Relaxed structures from a DFT study of a free-standing 0.72 nm thick (0001) film of TaN (P-6m2); 5 atomic layers, both faces Ta-terminated, with 6.7 N atoms/nm² adsorbed in an ordered layer on the top face

They can include metastable forms, forms that only their symmetry keeps from distorting, and reference structures, such as a clean host or a free molecule. Many lattices were held, and may come from another functional.

A film (5 N and 6 Ta atoms), relaxed in PBEsol:
11
Lattice="4.4058 2.5437 0 -1.4686 2.5437 0 0 0 20.8" pbc="T T F"
Ta -1.44 2.56 7.56
Ta 1.497 2.56 7.561
N 0.031 1.713 9.006
N 1.497 4.256 9.01
Ta -1.436 2.562 10.42
Ta 1.496 2.559 10.423
N 0.022 1.708 11.83
N 1.498 4.256 11.815
Ta -1.444 2.557 13.294
Ta 1.508 2.566 13.37
N 1.599 4.314 14.427

A film (5 N and 6 Ta atoms), relaxed in r2SCAN:
11
Lattice="4.4058 2.5437 0 -1.4686 2.5437 0 0 0 20.8" pbc="T T F"
Ta -1.439 2.56 7.531
Ta 1.498 2.56 7.533
N 0.031 1.713 8.995
N 1.496 4.255 8.999
Ta -1.437 2.561 10.415
Ta 1.496 2.559 10.419
N 0.022 1.708 11.836
N 1.496 4.255 11.823
Ta -1.444 2.557 13.307
Ta 1.506 2.565 13.408
N 1.604 4.317 14.449

A film (5 N and 6 Ta atoms), relaxed in PBEsol:
11
Lattice="4.4058 2.5437 0 -1.4686 2.5437 0 0 0 20.8" pbc="T T F"
Ta 1.386 2.495 7.591
Ta 2.853 5.038 7.588
N -0.077 1.651 9.039
N 1.382 4.189 9.038
Ta 2.851 5.037 10.438
Ta 1.383 2.494 10.463
N -0.09 1.643 11.844
N 1.368 4.181 11.856
Ta -1.462 2.547 13.284
Ta 1.583 2.609 13.44
N -0.106 3.33 14.382

A film (5 N and 6 Ta atoms, net moment 0.4 μB), relaxed in r2SCAN:
11
Lattice="4.4058 2.5437 0 -1.4686 2.5437 0 0 0 20.8" pbc="T T F"
Ta 1.386 2.495 7.564
Ta 2.854 5.039 7.561
N -0.078 1.65 9.03
N 1.381 4.188 9.031
Ta 2.85 5.036 10.435
Ta 1.381 2.493 10.461
N -0.09 1.643 11.855
N 1.366 4.179 11.869
Ta -1.465 2.545 13.299
Ta 1.593 2.615 13.47
N -0.107 3.329 14.388
